Relaxed structures from a DFT study of Co on Ag's site in Ag (Fm-3m)

They can include metastable forms and reference structures, such as a clean host or a free molecule. Learned potentials proposed many of the starting structures, and made any amorphous part.

A periodic cell (Ag107Co, net moment 1.4 μB), relaxed in PBEsol:
108
Lattice="0 -12.1608 0 -12.1608 0 0 0 0 -12.1608" pbc="T T T"
Ag -8.116 -12.155 -12.155
Ag -4.045 -12.155 -12.155
Ag -8.116 -8.113 -12.155
Ag -4.045 -8.113 -12.155
Ag -10.14 -6.089 -12.155
Ag -6.08 -6.083 -12.158
Ag -2.021 -6.089 -12.155
Ag -8.11 -4.054 -12.158
Ag -4.051 -4.054 -12.158
Ag -10.14 -2.018 -12.155
Ag -6.08 -2.024 -12.158
Ag -2.021 -2.018 -12.155
Ag 0 -12.125 -12.125
Ag -10.169 -10.134 -12.125
Ag -1.991 -10.134 -12.125
Ag 0 -8.143 -12.125
Ag -10.169 -12.125 -10.134
Ag -1.991 -12.125 -10.134
Ag -8.104 -10.134 -10.134
Ag -4.056 -10.134 -10.134
Co 0 -10.134 -10.134
Ag -10.169 -8.143 -10.134
Ag -6.08 -8.107 -10.134
Ag -1.991 -8.143 -10.134
Ag -8.117 -6.09 -10.134
Ag -4.044 -6.09 -10.134
Ag 0 -6.078 -10.134
Ag -10.134 -4.054 -10.134
Ag -6.08 -4.054 -10.134
Ag -2.027 -4.054 -10.134
Ag -8.117 -2.017 -10.134
Ag -4.044 -2.017 -10.134
Ag 0 -2.03 -10.134
Ag -6.08 0 -10.134
Ag -8.116 -12.155 -8.113
Ag -4.045 -12.155 -8.113
Ag 0 -12.125 -8.143
Ag -10.169 -10.134 -8.143
Ag -6.08 -10.134 -8.107
Ag -1.991 -10.134 -8.143
Ag -8.116 -8.113 -8.113
Ag -4.045 -8.113 -8.113
Ag 0 -8.143 -8.143
Ag -10.14 -6.089 -8.113
Ag -6.08 -6.083 -8.11
Ag -2.021 -6.089 -8.113
Ag -8.11 -4.054 -8.11
Ag -4.051 -4.054 -8.11
Ag 0 -4.054 -8.107
Ag -10.14 -2.018 -8.113
Ag -6.08 -2.024 -8.11
Ag -2.021 -2.018 -8.113
Ag -10.14 -12.155 -6.089
Ag -6.08 -12.158 -6.083
Ag -2.021 -12.155 -6.089
Ag -8.117 -10.134 -6.09
Ag -4.044 -10.134 -6.09
Ag 0 -10.134 -6.078
Ag -10.14 -8.113 -6.089
Ag -6.08 -8.11 -6.083
Ag -2.021 -8.113 -6.089
Ag -8.11 -6.083 -6.083
Ag -4.051 -6.083 -6.083
Ag 0 -6.09 -6.09
Ag -10.137 -4.054 -6.083
Ag -6.08 -4.054 -6.083
Ag -2.024 -4.054 -6.083
Ag -8.11 -2.024 -6.083
Ag -4.051 -2.024 -6.083
Ag 0 -2.017 -6.09
Ag -8.11 -12.158 -4.054
Ag -4.051 -12.158 -4.054
Ag -10.134 -10.134 -4.054
Ag -6.08 -10.134 -4.054
Ag -2.027 -10.134 -4.054
Ag -8.11 -8.11 -4.054
Ag -4.051 -8.11 -4.054
Ag 0 -8.107 -4.054
Ag -10.137 -6.083 -4.054
Ag -6.08 -6.083 -4.054
Ag -2.024 -6.083 -4.054
Ag -8.109 -4.054 -4.054
Ag -4.051 -4.054 -4.054
Ag 0 -4.054 -4.054
Ag -10.137 -2.024 -4.054
Ag -6.08 -2.025 -4.054
Ag -2.024 -2.024 -4.054
Ag 0 0 -4.054
Ag -10.14 -12.155 -2.018
Ag -6.08 -12.158 -2.024
Ag -2.021 -12.155 -2.018
Ag -8.117 -10.134 -2.017
Ag -4.044 -10.134 -2.017
Ag 0 -10.134 -2.03
Ag -10.14 -8.113 -2.018
Ag -6.08 -8.11 -2.024
Ag -2.021 -8.113 -2.018
Ag -8.11 -6.083 -2.024
Ag -4.051 -6.083 -2.024
Ag 0 -6.09 -2.017
Ag -10.137 -4.054 -2.024
Ag -6.08 -4.054 -2.025
Ag -2.024 -4.054 -2.024
Ag -8.11 -2.024 -2.024
Ag -4.051 -2.024 -2.024
Ag 0 -2.017 -2.017
Ag -6.08 -10.134 0
Ag 0 -4.054 0

A periodic cell (Ag107Co, net moment 2 μB), relaxed in r2SCAN:
108
Lattice="0 -12.3141 0 -12.3141 0 0 0 0 -12.3141" pbc="T T T"
Ag -8.216 -12.31 -12.31
Ag -4.098 -12.31 -12.31
Ag 0 -12.285 -12.285
Ag -10.291 -10.262 -12.285
Ag -2.023 -10.262 -12.285
Ag -8.216 -8.214 -12.31
Ag -4.098 -8.214 -12.31
Ag 0 -8.239 -12.285
Ag -10.266 -6.163 -12.31
Ag -6.157 -6.159 -12.312
Ag -2.048 -6.163 -12.31
Ag -8.212 -4.105 -12.312
Ag -4.103 -4.105 -12.312
Ag -6.157 -2.05 -12.312
Ag -10.266 -2.046 -12.31
Ag -2.048 -2.046 -12.31
Ag -10.291 -12.285 -10.262
Ag -2.023 -12.285 -10.262
Ag -8.208 -10.262 -10.262
Ag -4.106 -10.262 -10.262
Co 0 -10.262 -10.262
Ag -10.291 -8.239 -10.262
Ag -6.157 -8.21 -10.262
Ag -2.023 -8.239 -10.262
Ag -8.218 -6.165 -10.262
Ag -4.097 -6.165 -10.262
Ag 0 -6.156 -10.262
Ag -10.262 -4.105 -10.262
Ag -6.157 -4.105 -10.262
Ag -2.052 -4.105 -10.262
Ag 0 -2.054 -10.262
Ag -8.218 -2.044 -10.262
Ag -4.097 -2.044 -10.262
Ag -6.157 0 -10.262
Ag -8.216 -12.31 -8.214
Ag -4.098 -12.31 -8.214
Ag 0 -12.285 -8.239
Ag -10.291 -10.262 -8.239
Ag -6.157 -10.262 -8.21
Ag -2.023 -10.262 -8.239
Ag -8.216 -8.214 -8.214
Ag -4.098 -8.214 -8.214
Ag 0 -8.239 -8.239
Ag -10.266 -6.163 -8.214
Ag -6.157 -6.159 -8.212
Ag -2.048 -6.163 -8.214
Ag -8.212 -4.105 -8.212
Ag -4.103 -4.105 -8.212
Ag 0 -4.105 -8.21
Ag -6.157 -2.05 -8.212
Ag -10.266 -2.046 -8.214
Ag -2.048 -2.046 -8.214
Ag -10.266 -12.31 -6.163
Ag -6.157 -12.312 -6.159
Ag -2.048 -12.31 -6.163
Ag -8.218 -10.262 -6.165
Ag -4.097 -10.262 -6.165
Ag 0 -10.262 -6.156
Ag -10.266 -8.214 -6.163
Ag -6.157 -8.212 -6.159
Ag -2.048 -8.214 -6.163
Ag -8.212 -6.159 -6.159
Ag -4.103 -6.159 -6.159
Ag 0 -6.165 -6.165
Ag -10.264 -4.105 -6.159
Ag -6.157 -4.105 -6.159
Ag -2.05 -4.105 -6.159
Ag -8.212 -2.05 -6.159
Ag -4.103 -2.05 -6.159
Ag 0 -2.044 -6.165
Ag -8.212 -12.312 -4.105
Ag -4.103 -12.312 -4.105
Ag -10.262 -10.262 -4.105
Ag -6.157 -10.262 -4.105
Ag -2.052 -10.262 -4.105
Ag -8.212 -8.212 -4.105
Ag -4.103 -8.212 -4.105
Ag 0 -8.21 -4.105
Ag -10.264 -6.159 -4.105
Ag -6.157 -6.159 -4.105
Ag -2.05 -6.159 -4.105
Ag -8.211 -4.105 -4.105
Ag -4.103 -4.105 -4.105
Ag 0 -4.105 -4.105
Ag -10.264 -2.05 -4.105
Ag -6.157 -2.051 -4.105
Ag -2.05 -2.05 -4.105
Ag 0 0 -4.105
Ag -6.157 -12.312 -2.05
Ag 0 -10.262 -2.054
Ag -6.157 -8.212 -2.05
Ag -8.212 -6.159 -2.05
Ag -4.103 -6.159 -2.05
Ag -10.264 -4.105 -2.05
Ag -6.157 -4.105 -2.051
Ag -2.05 -4.105 -2.05
Ag -8.212 -2.05 -2.05
Ag -4.103 -2.05 -2.05
Ag -10.266 -12.31 -2.046
Ag -2.048 -12.31 -2.046
Ag -8.218 -10.262 -2.044
Ag -4.097 -10.262 -2.044
Ag -10.266 -8.214 -2.046
Ag -2.048 -8.214 -2.046
Ag 0 -6.165 -2.044
Ag 0 -2.044 -2.044
Ag -6.157 -10.262 0
Ag 0 -4.105 0

A periodic cell (Ag107Co, net moment 1.9 μB), relaxed in RPBE:
108
Lattice="0 -12.6344 0 -12.6344 0 0 0 0 -12.6344" pbc="T T T"
Ag -8.432 -12.629 -12.629
Ag -4.203 -12.629 -12.629
Ag 0 -12.598 -12.598
Ag -10.565 -10.529 -12.598
Ag -2.069 -10.529 -12.598
Ag 0 -8.459 -12.598
Ag -8.432 -8.429 -12.629
Ag -4.203 -8.429 -12.629
Ag -10.534 -6.326 -12.629
Ag -6.317 -6.32 -12.631
Ag -2.1 -6.326 -12.629
Ag -8.426 -4.211 -12.631
Ag -4.208 -4.211 -12.631
Ag -10.534 -2.097 -12.629
Ag -6.317 -2.103 -12.631
Ag -2.1 -2.097 -12.629
Ag -10.565 -12.598 -10.529
Ag -2.069 -12.598 -10.529
Ag -8.421 -10.529 -10.529
Ag -4.214 -10.529 -10.529
Co 0 -10.529 -10.529
Ag -10.565 -8.459 -10.529
Ag -2.069 -8.459 -10.529
Ag -6.317 -8.423 -10.529
Ag -8.433 -6.327 -10.529
Ag -4.202 -6.327 -10.529
Ag 0 -6.315 -10.529
Ag -10.529 -4.211 -10.529
Ag -6.317 -4.211 -10.529
Ag -2.106 -4.211 -10.529
Ag -8.433 -2.096 -10.529
Ag -4.202 -2.096 -10.529
Ag 0 -2.108 -10.529
Ag -6.317 0 -10.529
Ag 0 -12.598 -8.459
Ag -10.565 -10.529 -8.459
Ag -2.069 -10.529 -8.459
Ag 0 -8.459 -8.459
Ag -8.432 -12.629 -8.429
Ag -4.203 -12.629 -8.429
Ag -6.317 -10.529 -8.423
Ag -8.432 -8.429 -8.429
Ag -4.203 -8.429 -8.429
Ag -10.534 -6.326 -8.429
Ag -6.317 -6.32 -8.426
Ag -2.1 -6.326 -8.429
Ag -8.426 -4.211 -8.426
Ag -4.208 -4.211 -8.426
Ag 0 -4.211 -8.423
Ag -10.534 -2.097 -8.429
Ag -6.317 -2.103 -8.426
Ag -2.1 -2.097 -8.429
Ag -10.534 -12.629 -6.326
Ag -6.317 -12.631 -6.32
Ag -2.1 -12.629 -6.326
Ag -8.433 -10.529 -6.327
Ag -4.202 -10.529 -6.327
Ag 0 -10.529 -6.315
Ag -10.534 -8.429 -6.326
Ag -6.317 -8.426 -6.32
Ag -2.1 -8.429 -6.326
Ag -8.426 -6.32 -6.32
Ag -4.209 -6.32 -6.32
Ag 0 -6.327 -6.327
Ag -10.532 -4.211 -6.32
Ag -6.317 -4.211 -6.319
Ag -2.103 -4.211 -6.32
Ag -8.426 -2.103 -6.32
Ag -4.209 -2.103 -6.32
Ag 0 -2.096 -6.327
Ag -8.426 -12.631 -4.211
Ag -4.208 -12.631 -4.211
Ag -10.529 -10.529 -4.211
Ag -6.317 -10.529 -4.211
Ag -2.106 -10.529 -4.211
Ag -8.426 -8.426 -4.211
Ag -4.208 -8.426 -4.211
Ag 0 -8.423 -4.211
Ag -10.532 -6.32 -4.211
Ag -6.317 -6.319 -4.211
Ag -2.103 -6.32 -4.211
Ag -8.425 -4.211 -4.211
Ag -4.209 -4.211 -4.211
Ag 0 -4.211 -4.211
Ag -10.532 -2.103 -4.211
Ag -6.317 -2.104 -4.211
Ag -2.103 -2.103 -4.211
Ag 0 0 -4.211
Ag -10.534 -12.629 -2.097
Ag -6.317 -12.631 -2.103
Ag -2.1 -12.629 -2.097
Ag -8.433 -10.529 -2.096
Ag -4.202 -10.529 -2.096
Ag 0 -10.529 -2.108
Ag -10.534 -8.429 -2.097
Ag -6.317 -8.426 -2.103
Ag -2.1 -8.429 -2.097
Ag -8.426 -6.32 -2.103
Ag -4.209 -6.32 -2.103
Ag 0 -6.327 -2.096
Ag -10.532 -4.211 -2.103
Ag -6.317 -4.211 -2.104
Ag -2.103 -4.211 -2.103
Ag -8.426 -2.103 -2.103
Ag -4.209 -2.103 -2.103
Ag 0 -2.096 -2.096
Ag -6.317 -10.529 0
Ag 0 -4.211 0
